Relaxed point defects in WBeSi10C12 (P-42m)

Each is one defect in a periodic cell, named by the atoms that it adds and removes. Nearby atoms may have rearranged, and its site needn't be the most stable one. Unless it was free, the lattice is the bulk crystal's, which may come from another functional.

Be in place of one Si atom (Be6C60Si49W5, charge -2), loosely relaxed in r2SCAN:
120
Lattice="-4.3623 -8.7246 0 -8.7246 4.3623 0 -4.3623 0 -13.2117" pbc="T T T"
W -8.729 -8.703 -13.183
W -8.715 -4.383 -13.184
Be -6.541 -2.182 -13.179
W -13.09 0.001 -13.205
W -8.718 -0.001 -13.205
C -9.864 -5.431 -12.104
C -16.314 -3.287 -12.096
C -14.188 -5.479 -12.042
C -11.983 -3.244 -12.042
C -7.609 -3.24 -12.02
C -14.199 -1.106 -12.045
C -9.835 -1.113 -12.038
C -5.475 -1.121 -12.021
C -11.973 1.114 -12.038
C -7.609 1.107 -12.045
Si -10.887 -4.376 -10.981
Si -15.285 -4.348 -10.981
Si -13.095 -2.182 -10.966
Si -8.721 -2.189 -10.954
Si -10.904 0 -10.963
Si -13.088 2.189 -10.954
Si -8.715 2.182 -10.966
Be -8.714 -6.55 -10.943
Si -6.569 -4.379 -10.94
Si -6.515 0.017 -10.94
C -11.991 -5.454 -9.871
C -7.626 -5.457 -9.872
C -14.182 -3.271 -9.871
C -9.82 -3.274 -9.866
C -5.447 -3.269 -9.863
C -11.996 -1.094 -9.866
C -7.637 -1.094 -9.863
C -9.814 1.094 -9.867
C -5.457 1.094 -9.873
C -11.989 3.274 -9.866
Si -10.88 -6.56 -8.812
Si -6.566 -6.527 -8.811
Si -13.086 -4.362 -8.795
Si -8.706 -4.392 -8.813
Si -10.903 -2.188 -8.786
Si -6.542 -2.181 -8.781
Si -13.09 0 -8.782
Si -8.718 0 -8.782
Si -4.379 0.03 -8.812
Si -10.906 2.188 -8.786
C -7.633 -7.632 -7.697
C -9.814 -5.455 -7.698
C -5.448 -5.457 -7.691
C -11.996 -3.274 -7.694
C -7.637 -3.272 -7.693
C -9.816 -1.092 -7.694
C -5.448 -1.089 -7.694
C -11.992 1.092 -7.693
C -7.636 1.095 -7.692
C -9.813 3.274 -7.695
Si -6.547 -8.719 -6.615
Si -8.724 -6.543 -6.618
Si -10.901 -4.369 -6.616
Si -6.542 -4.362 -6.614
Si -13.088 -2.182 -6.61
Si -8.722 -2.185 -6.61
Si -4.362 -2.177 -6.612
Si -10.904 -0.001 -6.607
Si -6.543 0.001 -6.614
Si -8.722 2.181 -6.612
C -11.996 -5.454 -5.521
C -7.633 -5.454 -5.522
C -14.177 -3.273 -5.519
C -9.815 -3.274 -5.521
C -5.449 -3.272 -5.52
C -11.994 -1.093 -5.518
C -7.633 -1.089 -5.518
C -3.269 -1.091 -5.519
C -9.815 1.092 -5.518
C -5.452 1.09 -5.52
Si -6.542 -6.541 -4.43
Si -13.085 -4.363 -4.429
Si -8.722 -4.364 -4.432
Si -4.362 -4.363 -4.428
Si -10.904 -2.184 -4.429
Si -6.54 -2.181 -4.432
Si -8.723 0.002 -4.428
Si -4.361 -0.001 -4.431
Si -10.905 2.182 -4.426
Si -6.543 2.181 -4.433
C -9.818 -5.455 -3.351
C -7.632 -7.633 -3.348
C -5.453 -5.453 -3.348
C -11.994 -3.273 -3.348
C -7.63 -3.269 -3.35
C -3.267 -3.271 -3.344
C -9.814 -1.092 -3.347
C -5.451 -1.094 -3.343
C -7.632 1.095 -3.342
C -9.818 3.27 -3.344
Si -8.726 -6.543 -2.251
Si -4.361 -6.544 -2.24
Si -10.907 -4.367 -2.239
Si -6.539 -4.358 -2.239
Si -8.721 -2.182 -2.249
Si -4.361 -2.191 -2.234
Si -10.91 -0.009 -2.238
Si -6.541 0 -2.245
Si -2.173 0.009 -2.238
Si -8.724 2.191 -2.234
C -5.478 -7.595 -1.184
C -7.624 -5.472 -1.185
C -3.244 -5.493 -1.184
C -9.823 -3.253 -1.183
C -5.472 -3.257 -1.17
C -7.615 -1.109 -1.174
C -3.245 -1.112 -1.167
C -9.839 1.111 -1.167
C -5.468 1.109 -1.174
C -7.611 3.256 -1.169
Be -6.526 -6.526 -0.01
W -8.722 -4.362 0
Be -10.92 -2.199 -0.01
Be -6.539 -2.192 -0.005
Be -6.543 2.19 -0.005

Be in place of one Si atom (Be6C60Si49W5, charge -1, atomic moments summing to 0.6 μB), loosely relaxed in r2SCAN:
120
Lattice="-4.3623 -8.7246 0 -8.7246 4.3623 0 -4.3623 0 -13.2117" pbc="T T T"
W -8.726 -8.7 -13.193
W -8.724 -4.392 -13.192
Be -6.543 -2.184 -13.192
W -13.091 -0.001 -13.208
C -9.855 -5.454 -12.075
C -16.321 -3.279 -12.075
C -14.19 -5.477 -12.042
C -11.981 -3.248 -12.041
C -7.618 -3.247 -12.032
C -14.203 -1.112 -12.044
C -9.833 -1.112 -12.041
C -5.47 -1.122 -12.033
C -11.976 1.11 -12.04
C -7.609 1.112 -12.047
Be -8.707 -6.528 -11.056
Si -15.28 -4.352 -10.976
Si -10.887 -4.373 -10.977
Si -6.573 -4.385 -10.961
Si -13.092 -2.183 -10.965
Si -8.721 -2.185 -10.962
Si -10.904 -0.001 -10.965
Si -6.52 0.013 -10.974
Si -13.091 2.18 -10.961
Si -8.717 2.183 -10.966
C -11.991 -5.451 -9.87
C -14.181 -3.272 -9.869
C -9.816 -3.27 -9.866
C -5.458 -3.28 -9.866
C -11.995 -1.094 -9.869
C -7.629 -1.086 -9.866
C -9.813 1.093 -9.87
C -11.991 3.267 -9.869
C -7.629 -5.458 -9.843
C -5.472 1.075 -9.835
Si -10.889 -6.533 -8.795
Si -6.559 -6.544 -8.796
Si -13.086 -4.36 -8.79
Si -8.721 -4.381 -8.797
Si -10.904 -2.185 -8.785
Si -6.543 -2.183 -8.785
Si -13.09 -0.004 -8.782
Si -8.72 0.001 -8.784
Si -4.351 0.015 -8.796
Si -10.902 2.184 -8.786
C -7.631 -7.636 -7.686
C -5.45 -5.457 -7.691
C -9.815 -5.45 -7.687
C -11.996 -3.273 -7.693
C -7.635 -3.27 -7.692
C -9.815 -1.09 -7.695
C -5.451 -1.091 -7.695
C -11.992 1.091 -7.696
C -7.632 1.092 -7.694
C -9.812 3.273 -7.696
Si -8.723 -6.543 -6.606
Si -15.265 -4.362 -6.607
Si -10.903 -4.36 -6.606
Si -6.543 -4.364 -6.61
Si -13.086 -2.182 -6.607
Si -8.723 -2.181 -6.608
Si -4.358 -2.18 -6.61
Si -10.904 0.001 -6.607
Si -6.54 0.002 -6.61
Si -8.722 2.185 -6.61
C -11.995 -5.453 -5.519
C -7.632 -5.453 -5.517
C -14.175 -3.273 -5.517
C -9.813 -3.269 -5.517
C -5.451 -3.27 -5.521
C -11.994 -1.09 -5.518
C -7.632 -1.089 -5.518
C -3.269 -1.092 -5.519
C -9.812 1.092 -5.52
C -5.453 1.089 -5.517
Si -6.541 -6.543 -4.429
Si -13.084 -4.363 -4.427
Si -8.723 -4.361 -4.429
Si -4.361 -4.361 -4.429
Si -10.905 -2.181 -4.429
Si -6.54 -2.181 -4.43
Si -8.723 0.002 -4.428
Si -4.36 -0.002 -4.428
Si -10.903 2.182 -4.428
Si -6.543 2.183 -4.429
C -7.633 -7.633 -3.346
C -9.816 -5.454 -3.346
C -5.454 -5.45 -3.349
C -11.992 -3.271 -3.348
C -7.63 -3.268 -3.346
C -3.266 -3.269 -3.345
C -9.814 -1.09 -3.346
C -5.452 -1.095 -3.341
C -7.632 1.095 -3.341
C -9.817 3.269 -3.344
Si -8.725 -6.543 -2.25
Si -4.361 -6.543 -2.249
Si -10.906 -4.364 -2.242
Si -6.54 -4.359 -2.242
Si -8.724 -2.181 -2.249
Si -4.361 -2.191 -2.236
Si -10.909 -0.005 -2.243
Si -6.542 0 -2.245
Si -2.175 0.006 -2.244
Si -8.723 2.19 -2.236
C -5.475 -7.601 -1.187
C -7.62 -5.471 -1.18
C -3.246 -5.486 -1.185
C -9.829 -3.252 -1.179
C -5.472 -3.26 -1.166
C -7.615 -1.11 -1.171
C -3.247 -1.111 -1.169
C -9.837 1.11 -1.168
C -5.47 1.11 -1.172
C -7.613 3.26 -1.167
Be -6.528 -6.531 -0.015
W -8.723 -4.362 0
Be -10.917 -2.192 -0.013
Be -6.54 -2.19 -0.004
W -4.358 -0.001 0.001
Be -6.543 2.188 -0.003

Be in place of one W atom (Be6C60Si50W4, charge -4), loosely relaxed in r2SCAN:
120
Lattice="-4.3623 -8.7246 0 -8.7246 4.3623 0 -4.3623 0 -13.2117" pbc="T T T"
Be -15.33 -2.246 -13.165
Be -6.484 -2.122 -13.159
W -13.084 0.023 -13.21
Be -4.363 -0.002 -13.208
C -16.349 -3.262 -12.081
C -5.465 -1.103 -12.08
C -14.2 -5.476 -12.039
C -9.839 -5.477 -12.034
C -7.634 -3.274 -12.031
C -11.974 -3.249 -12.038
C -14.177 -1.088 -12.031
C -9.839 -1.116 -12.038
C -11.972 1.115 -12.034
C -7.613 1.112 -12.039
Si -8.681 -6.611 -11.033
Si -10.904 -4.372 -10.977
Si -6.543 -4.363 -10.963
Si -15.333 -4.317 -11.035
Si -13.089 -2.18 -10.97
Si -8.724 -2.184 -10.969
Si -10.908 0.007 -10.977
Si -6.479 -0.045 -11.035
Si -13.131 2.247 -11.032
Si -8.725 2.18 -10.984
C -11.997 -5.457 -9.867
C -7.638 -5.458 -9.867
C -14.177 -3.274 -9.871
C -9.822 -3.274 -9.862
C -5.45 -3.269 -9.866
C -11.991 -1.091 -9.862
C -7.636 -1.09 -9.869
C -9.816 1.093 -9.867
C -5.455 1.09 -9.874
C -11.994 3.27 -9.874
Si -10.898 -6.555 -8.805
Si -6.545 -6.547 -8.8
Si -13.094 -4.361 -8.797
Si -8.721 -4.373 -8.795
Si -10.907 -2.182 -8.785
Si -6.543 -2.181 -8.799
Si -13.092 0.007 -8.794
Si -8.719 -0.003 -8.797
Si -4.362 -0.001 -8.81
Si -10.914 2.191 -8.804
C -7.634 -7.636 -7.694
C -9.818 -5.456 -7.694
C -5.452 -5.456 -7.693
C -11.997 -3.275 -7.691
C -7.637 -3.273 -7.692
C -9.816 -1.089 -7.691
C -5.452 -1.091 -7.695
C -11.994 1.091 -7.694
C -7.634 1.09 -7.695
C -9.815 3.27 -7.695
Si -8.725 -6.547 -6.607
Si -10.908 -4.367 -6.603
Si -6.545 -4.366 -6.608
Si -13.089 -2.184 -6.602
Si -8.726 -2.183 -6.605
Si -4.361 -2.181 -6.608
Si -10.906 0.001 -6.602
Si -6.542 -0.001 -6.609
Si -2.181 -0.001 -6.606
Si -8.724 2.181 -6.606
C -11.998 -5.455 -5.517
C -7.635 -5.454 -5.519
C -14.178 -3.274 -5.516
C -9.819 -3.272 -5.517
C -5.451 -3.274 -5.521
C -11.996 -1.093 -5.517
C -7.636 -1.092 -5.519
C -3.269 -1.094 -5.518
C -9.815 1.091 -5.517
C -5.454 1.087 -5.519
Si -6.543 -6.546 -4.412
Si -13.088 -4.365 -4.401
Si -8.735 -4.369 -4.417
Si -4.365 -4.371 -4.414
Si -10.917 -2.191 -4.406
Si -6.543 -2.183 -4.426
Si -8.722 0.005 -4.414
Si -4.353 0.002 -4.417
Si -10.895 2.188 -4.407
Si -6.545 2.18 -4.412
C -7.631 -7.64 -3.344
C -9.82 -5.452 -3.344
C -5.452 -5.454 -3.342
C -11.996 -3.271 -3.337
C -7.635 -3.267 -3.35
C -3.269 -3.274 -3.345
C -9.818 -1.092 -3.345
C -5.453 -1.099 -3.349
C -7.636 1.088 -3.342
C -9.815 3.267 -3.337
Si -4.407 -6.61 -2.176
Si -8.725 -6.545 -2.249
Si -10.972 -4.408 -2.179
Si -6.545 -4.367 -2.243
Si -8.733 -2.185 -2.234
Si -4.354 -2.182 -2.235
Si -10.905 -0.002 -2.227
Si -6.542 0.001 -2.242
Si -2.115 0.041 -2.179
Si -8.68 2.244 -2.175
C -7.638 -5.456 -1.181
C -3.25 -5.476 -1.174
C -5.477 -3.251 -1.173
C -9.84 -3.248 -1.177
C -7.609 -1.116 -1.173
C -3.248 -1.118 -1.177
C -9.837 1.109 -1.173
C -5.449 1.089 -1.182
C -5.465 -7.625 -1.131
C -7.622 3.259 -1.13
Be -6.483 -6.608 -0.047
W -8.748 -4.362 -0.002
W -4.364 -4.388 0.001
Be -6.543 -2.183 -0.001
W -4.339 -0.003 -0.002
Be -6.605 2.244 -0.044

Be in place of one W atom (Be6C60Si50W4, charge -3, atomic moments summing to 0.6 μB), loosely relaxed in r2SCAN:
120
Lattice="-4.3623 -8.7246 0 -8.7246 4.3623 0 -4.3623 0 -13.2117" pbc="T T T"
W -8.719 -4.373 -13.209
Be -15.35 -2.267 -13.206
Be -6.458 -2.097 -13.203
W -13.093 0.008 -13.21
C -14.203 -5.481 -12.04
C -9.834 -5.47 -12.04
C -16.372 -3.285 -12.035
C -11.978 -3.251 -12.042
C -7.606 -3.247 -12.037
C -14.207 -1.118 -12.038
C -9.835 -1.114 -12.042
C -5.43 -1.068 -12.041
C -11.98 1.105 -12.039
C -7.61 1.117 -12.04
Si -8.715 -6.593 -11.002
Si -15.318 -4.356 -11.005
Si -10.906 -4.366 -10.977
Si -6.543 -4.363 -10.967
Si -13.095 -2.187 -10.971
Si -8.718 -2.178 -10.971
Si -10.907 0.001 -10.977
Si -6.493 -0.011 -11.007
Si -13.102 2.231 -11.006
Si -8.725 2.179 -10.982
C -11.997 -5.456 -9.868
C -7.637 -5.459 -9.87
C -14.184 -3.277 -9.871
C -9.819 -3.271 -9.868
C -5.45 -3.268 -9.871
C -11.995 -1.094 -9.868
C -7.629 -1.088 -9.871
C -9.816 1.091 -9.868
C -5.459 1.096 -9.855
C -11.991 3.263 -9.855
Si -10.905 -6.546 -8.789
Si -6.546 -6.547 -8.793
Si -13.093 -4.364 -8.793
Si -8.724 -4.37 -8.793
Si -10.907 -2.182 -8.786
Si -6.542 -2.181 -8.794
Si -13.089 0.004 -8.792
Si -8.719 -0.002 -8.794
Si -4.363 -0.002 -8.791
Si -10.908 2.181 -8.789
C -7.633 -7.636 -7.69
C -9.818 -5.452 -7.691
C -5.452 -5.454 -7.695
C -11.998 -3.274 -7.693
C -7.636 -3.274 -7.695
C -9.815 -1.091 -7.694
C -5.454 -1.094 -7.691
C -11.995 1.087 -7.691
C -7.636 1.089 -7.691
C -9.814 3.269 -7.691
Si -8.725 -6.545 -6.604
Si -10.908 -4.364 -6.601
Si -6.545 -4.365 -6.606
Si -13.089 -2.183 -6.602
Si -8.726 -2.184 -6.604
Si -4.361 -2.183 -6.604
Si -10.906 -0.002 -6.601
Si -6.544 -0.002 -6.604
Si -2.18 -0.002 -6.601
Si -8.724 2.18 -6.601
C -11.997 -5.455 -5.516
C -7.634 -5.452 -5.519
C -14.177 -3.273 -5.516
C -9.819 -3.271 -5.516
C -5.453 -3.274 -5.518
C -11.996 -1.092 -5.516
C -7.636 -1.094 -5.517
C -3.27 -1.096 -5.516
C -9.815 1.088 -5.516
C -5.453 1.087 -5.519
Si -6.543 -6.545 -4.415
Si -13.087 -4.364 -4.406
Si -8.733 -4.368 -4.418
Si -4.365 -4.369 -4.415
Si -10.917 -2.19 -4.409
Si -6.543 -2.183 -4.423
Si -8.722 0.003 -4.414
Si -4.354 0.002 -4.418
Si -10.895 2.186 -4.41
Si -6.544 2.179 -4.415
C -7.631 -7.637 -3.344
C -9.819 -5.452 -3.345
C -5.454 -5.453 -3.343
C -11.997 -3.269 -3.34
C -7.636 -3.267 -3.344
C -3.268 -3.273 -3.341
C -9.82 -1.092 -3.341
C -5.451 -1.099 -3.344
C -7.634 1.087 -3.343
C -9.815 3.266 -3.34
Si -8.725 -6.545 -2.251
Si -4.41 -6.605 -2.191
Si -10.97 -4.409 -2.194
Si -6.544 -4.366 -2.244
Si -8.738 -2.187 -2.235
Si -4.35 -2.178 -2.235
Si -10.905 -0.001 -2.229
Si -6.542 0.001 -2.243
Si -2.117 0.043 -2.194
Si -8.677 2.24 -2.191
C -7.636 -5.456 -1.179
C -3.259 -5.476 -1.171
C -9.85 -3.251 -1.173
C -5.473 -3.251 -1.171
C -7.614 -1.114 -1.171
C -3.237 -1.114 -1.173
C -9.828 1.112 -1.17
C -5.451 1.091 -1.179
C -5.462 -7.625 -1.138
C -7.624 3.26 -1.137
Be -13.097 -4.373 -0.129
Be -6.603 2.237 -0.05
Be -6.483 -6.604 -0.049
W -8.748 -4.366 -0.005
Be -6.543 -2.183 0.001
W -4.339 0.001 -0.005

Si in place of one Be atom (Be4C60Si51W5, charge +2), loosely relaxed in r2SCAN:
120
Lattice="-4.3623 -8.7246 0 -8.7246 4.3623 0 -4.3623 0 -13.2117" pbc="T T T"
Be -10.901 -6.557 -13.206
W -13.056 -4.391 -13.202
W -8.751 -4.334 -13.202
Be -10.906 -2.169 -13.206
C -16.32 -3.235 -12.057
C -14.213 -1.127 -12.057
C -14.184 -5.472 -12.043
C -9.831 -5.464 -12.042
C -11.977 -3.261 -12.042
C -7.626 -3.253 -12.043
C -9.837 -1.113 -12.046
C -5.482 -1.119 -12.046
C -11.965 1.12 -12.046
C -7.61 1.113 -12.046
Si -8.731 -2.171 -10.953
Si -10.896 -0.001 -10.962
Si -6.551 0.001 -10.961
Si -13.086 2.181 -10.964
Si -8.716 2.17 -10.953
Si -8.736 -6.528 -10.94
Si -15.248 -4.376 -10.941
Si -10.904 -4.363 -10.945
Si -6.561 -4.349 -10.942
Si -13.073 -2.198 -10.94
C -11.993 -5.457 -9.867
C -7.63 -5.456 -9.865
C -14.178 -3.27 -9.864
C -9.815 -3.268 -9.867
C -5.452 -3.272 -9.879
C -11.997 -1.09 -9.877
C -7.631 -1.093 -9.87
C -9.816 1.092 -9.87
C -5.45 1.089 -9.877
C -11.996 3.272 -9.878
Si -10.903 -6.545 -8.775
Si -6.542 -6.544 -8.769
Si -13.082 -4.367 -8.771
Si -8.726 -4.359 -8.772
Si -10.905 -2.181 -8.776
Si -6.543 -2.179 -8.778
Si -13.087 -0.001 -8.778
Si -8.723 0 -8.777
Si -4.36 0 -8.777
Si -10.904 2.179 -8.778
C -7.633 -7.635 -7.694
C -9.812 -5.454 -7.694
C -5.451 -5.452 -7.695
C -11.995 -3.271 -7.694
C -7.631 -3.271 -7.696
C -9.815 -1.09 -7.696
C -5.449 -1.092 -7.698
C -11.998 1.09 -7.698
C -7.631 1.089 -7.695
C -9.816 3.27 -7.695
Si -8.722 -6.544 -6.605
Si -10.903 -4.363 -6.608
Si -6.542 -4.361 -6.606
Si -13.086 -2.181 -6.607
Si -8.722 -2.18 -6.609
Si -4.362 -2.182 -6.607
Si -10.905 0.001 -6.609
Si -6.54 -0.001 -6.607
Si -2.181 -0.002 -6.605
Si -8.723 2.18 -6.608
C -11.994 -5.454 -5.52
C -7.631 -5.452 -5.516
C -14.178 -3.27 -5.519
C -9.812 -3.272 -5.52
C -5.452 -3.273 -5.516
C -11.996 -1.09 -5.52
C -7.631 -1.092 -5.52
C -3.272 -1.094 -5.518
C -9.815 1.09 -5.52
C -5.45 1.091 -5.518
Si -6.543 -6.545 -4.435
Si -13.09 -4.367 -4.443
Si -8.723 -4.362 -4.436
Si -4.36 -4.363 -4.436
Si -10.904 -2.181 -4.446
Si -6.539 -2.18 -4.436
Si -8.718 0.003 -4.443
Si -4.361 -0.001 -4.436
Si -10.905 2.18 -4.439
Si -6.54 2.181 -4.439
C -11.993 -3.269 -3.351
C -9.815 -1.093 -3.351
C -7.631 -7.632 -3.344
C -9.812 -5.452 -3.338
C -5.451 -5.453 -3.336
C -7.632 -3.271 -3.337
C -3.272 -3.273 -3.337
C -5.453 -1.093 -3.344
C -7.628 1.093 -3.347
C -9.818 3.269 -3.348
Si -8.725 -6.553 -2.253
Si -4.374 -6.562 -2.273
Si -10.921 -4.375 -2.275
Si -6.542 -4.362 -2.25
Si -8.71 -2.163 -2.273
Si -4.36 -2.172 -2.253
Si -10.887 0.013 -2.275
Si -6.532 0.008 -2.261
Si -2.189 -0.008 -2.261
Si -8.723 2.181 -2.27
C -5.469 -7.627 -1.172
C -7.605 -5.483 -1.169
C -3.233 -5.49 -1.159
C -9.85 -3.235 -1.159
C -5.479 -3.243 -1.169
C -7.614 -1.099 -1.172
C -3.249 -1.114 -1.168
C -9.823 1.108 -1.173
C -5.473 1.114 -1.169
C -7.623 3.254 -1.173
Si -10.904 -2.181 -0.003
Be -2.192 -2.184 -0.009
W -8.694 0.029 -0.012
W -4.361 0 -0.001
W -0.027 -0.029 -0.011
Be -6.528 2.183 -0.009

Si in place of one Be atom (Be4C60Si51W5, charge +1, atomic moments summing to 0.8 μB), loosely relaxed in r2SCAN:
120
Lattice="-4.3623 -8.7246 0 -8.7246 4.3623 0 -4.3623 0 -13.2117" pbc="T T T"
Be -10.899 -6.554 -13.208
W -13.055 -4.392 -13.203
W -8.755 -4.331 -13.203
Be -10.908 -2.172 -13.21
C -16.318 -3.235 -12.051
C -14.214 -1.128 -12.05
C -14.184 -5.472 -12.033
C -9.833 -5.465 -12.03
C -11.973 -3.263 -12.032
C -7.621 -3.255 -12.031
C -9.835 -1.114 -12.042
C -5.48 -1.12 -12.034
C -11.964 1.118 -12.036
C -7.609 1.111 -12.042
Si -8.728 -2.174 -10.952
Si -10.895 -0.002 -10.96
Si -6.55 0 -10.959
Si -13.085 2.18 -10.96
Si -8.717 2.172 -10.953
Si -8.736 -6.527 -10.939
Si -15.248 -4.375 -10.94
Si -10.903 -4.364 -10.941
Si -6.56 -4.35 -10.938
Si -13.073 -2.199 -10.941
C -11.994 -5.458 -9.858
C -7.631 -5.456 -9.856
C -14.178 -3.27 -9.858
C -9.815 -3.268 -9.859
C -5.45 -3.273 -9.869
C -11.997 -1.089 -9.871
C -7.632 -1.092 -9.863
C -9.815 1.091 -9.864
C -5.45 1.088 -9.869
C -11.996 3.273 -9.87
Si -10.903 -6.545 -8.774
Si -6.542 -6.544 -8.768
Si -13.082 -4.367 -8.77
Si -8.725 -4.359 -8.77
Si -10.905 -2.18 -8.775
Si -6.542 -2.18 -8.777
Si -13.085 -0.001 -8.776
Si -8.723 -0.001 -8.776
Si -4.36 -0.001 -8.776
Si -10.903 2.179 -8.778
C -7.634 -7.635 -7.691
C -9.813 -5.454 -7.692
C -5.451 -5.452 -7.692
C -11.995 -3.27 -7.692
C -7.63 -3.271 -7.692
C -9.815 -1.09 -7.694
C -5.45 -1.092 -7.695
C -11.996 1.091 -7.696
C -7.63 1.088 -7.693
C -9.815 3.27 -7.693
Si -8.723 -6.543 -6.605
Si -10.905 -4.363 -6.608
Si -6.541 -4.362 -6.605
Si -13.086 -2.181 -6.606
Si -8.723 -2.18 -6.608
Si -4.362 -2.182 -6.607
Si -10.905 0.001 -6.609
Si -6.54 -0.001 -6.607
Si -2.181 -0.002 -6.606
Si -8.723 2.18 -6.608
C -11.994 -5.454 -5.522
C -7.631 -5.452 -5.518
C -14.179 -3.271 -5.522
C -9.813 -3.272 -5.523
C -5.452 -3.272 -5.518
C -11.995 -1.089 -5.523
C -7.631 -1.092 -5.522
C -3.271 -1.093 -5.521
C -9.814 1.091 -5.522
C -5.451 1.092 -5.521
Si -6.543 -6.545 -4.436
Si -13.09 -4.365 -4.444
Si -8.724 -4.362 -4.438
Si -4.36 -4.362 -4.438
Si -10.904 -2.181 -4.447
Si -6.54 -2.18 -4.437
Si -8.719 0.003 -4.445
Si -4.361 0 -4.439
Si -10.905 2.181 -4.439
Si -6.541 2.182 -4.439
C -7.633 -7.633 -3.352
C -11.994 -3.269 -3.358
C -9.815 -1.093 -3.359
C -5.452 -1.091 -3.352
C -7.629 1.093 -3.355
C -9.818 3.27 -3.354
C -9.812 -5.452 -3.345
C -5.45 -5.452 -3.346
C -7.635 -3.272 -3.347
C -3.272 -3.272 -3.344
Si -8.723 -6.551 -2.254
Si -4.374 -6.561 -2.273
Si -10.921 -4.374 -2.276
Si -6.542 -4.362 -2.256
Si -8.711 -2.164 -2.274
Si -4.363 -2.174 -2.254
Si -10.887 0.012 -2.276
Si -6.533 0.006 -2.262
Si -2.189 -0.005 -2.262
Si -8.723 2.181 -2.27
C -5.471 -7.624 -1.183
C -7.602 -5.482 -1.18
C -3.231 -5.49 -1.166
C -9.853 -3.234 -1.167
C -5.483 -3.241 -1.183
C -7.613 -1.099 -1.182
C -3.248 -1.114 -1.172
C -9.825 1.11 -1.182
C -5.474 1.114 -1.174
C -7.621 3.254 -1.181
Si -10.905 -2.181 -0.004
Be -2.191 -2.186 -0.006
W -8.696 0.031 -0.012
W -4.361 0 -0.002
W -0.029 -0.03 -0.011
Be -6.529 2.184 -0.007

Si in place of one W atom (Be5C60Si51W4, charge -1, atomic moments summing to 0.6 μB), loosely relaxed in r2SCAN:
120
Lattice="-4.3623 -8.7246 0 -8.7246 4.3623 0 -4.3623 0 -13.2117" pbc="T T T"
W -8.718 -4.362 -13.209
Be -10.905 -2.183 -13.208
W -13.094 -0.004 -13.209
C -16.406 -3.319 -12.06
C -5.401 -1.04 -12.057
C -14.201 -5.48 -12.045
C -9.832 -5.468 -12.048
C -11.979 -3.252 -12.042
C -7.592 -3.233 -12.04
C -14.218 -1.13 -12.039
C -9.834 -1.114 -12.042
C -11.981 1.102 -12.047
C -7.612 1.115 -12.045
Si -8.722 -6.57 -10.992
Si -15.295 -4.364 -10.992
Si -10.906 -4.363 -10.972
Si -6.544 -4.364 -10.965
Si -13.094 -2.188 -10.966
Si -8.719 -2.177 -10.966
Si -10.906 -0.002 -10.971
Si -6.519 0 -10.99
Si -13.09 2.203 -10.99
Si -8.726 2.18 -10.974
C -11.996 -5.457 -9.871
C -7.637 -5.463 -9.877
C -14.19 -3.277 -9.876
C -9.816 -3.27 -9.871
C -5.451 -3.264 -9.876
C -11.997 -1.095 -9.87
C -7.622 -1.089 -9.875
C -9.817 1.091 -9.87
C -5.455 1.095 -9.861
C -11.994 3.265 -9.862
Si -10.906 -6.544 -8.783
Si -6.547 -6.547 -8.788
Si -13.093 -4.365 -8.789
Si -8.725 -4.368 -8.789
Si -10.906 -2.182 -8.784
Si -6.541 -2.181 -8.786
Si -13.088 0.003 -8.788
Si -8.719 -0.001 -8.788
Si -4.363 -0.002 -8.783
Si -10.906 2.179 -8.782
C -7.634 -7.635 -7.692
C -9.816 -5.452 -7.692
C -5.455 -5.453 -7.697
C -11.999 -3.273 -7.697
C -7.634 -3.274 -7.696
C -9.813 -1.092 -7.696
C -5.453 -1.094 -7.691
C -11.996 1.087 -7.691
C -7.634 1.089 -7.692
C -9.815 3.269 -7.693
Si -8.725 -6.545 -6.603
Si -10.908 -4.363 -6.604
Si -6.545 -4.365 -6.604
Si -13.089 -2.182 -6.605
Si -8.725 -2.183 -6.604
Si -4.362 -2.184 -6.601
Si -10.905 -0.002 -6.602
Si -6.543 -0.002 -6.602
Si -2.181 -0.002 -6.602
Si -8.724 2.18 -6.603
C -11.996 -5.455 -5.517
C -7.636 -5.453 -5.515
C -14.178 -3.272 -5.517
C -9.818 -3.271 -5.515
C -5.453 -3.276 -5.513
C -11.997 -1.093 -5.516
C -7.635 -1.092 -5.513
C -3.27 -1.094 -5.514
C -9.814 1.089 -5.515
C -5.452 1.088 -5.514
Si -6.544 -6.545 -4.422
Si -13.087 -4.364 -4.419
Si -8.733 -4.366 -4.419
Si -4.365 -4.37 -4.419
Si -10.913 -2.187 -4.419
Si -6.543 -2.183 -4.424
Si -8.723 0.004 -4.418
Si -4.355 0.001 -4.419
Si -10.899 2.183 -4.418
Si -6.543 2.18 -4.422
C -7.625 -7.634 -3.335
C -9.825 -5.455 -3.335
C -5.455 -5.46 -3.335
C -11.996 -3.27 -3.339
C -7.636 -3.269 -3.34
C -3.269 -3.273 -3.339
C -9.819 -1.092 -3.339
C -5.452 -1.096 -3.339
C -7.632 1.095 -3.334
C -9.815 3.267 -3.34
Si -4.39 -6.581 -2.215
Si -8.725 -6.545 -2.247
Si -10.944 -4.389 -2.216
Si -6.546 -4.365 -2.244
Si -8.734 -2.185 -2.24
Si -4.355 -2.181 -2.241
Si -10.906 -0.002 -2.239
Si -6.541 0 -2.244
Si -2.142 0.024 -2.217
Si -8.697 2.216 -2.215
C -7.625 -5.466 -1.171
C -3.26 -5.476 -1.166
C -9.85 -3.251 -1.167
C -5.472 -3.254 -1.169
C -7.615 -1.112 -1.168
C -3.238 -1.113 -1.168
C -9.828 1.113 -1.166
C -5.463 1.101 -1.172
C -5.453 -7.634 -1.131
C -7.633 3.269 -1.13
Si -13.088 -4.364 -0.077
Be -6.512 -6.573 -0.045
W -8.737 -4.365 -0.002
Be -10.939 -2.217 -0.012
Be -2.155 -2.157 -0.016
W -4.351 0 -0.002
Be -6.575 2.208 -0.046
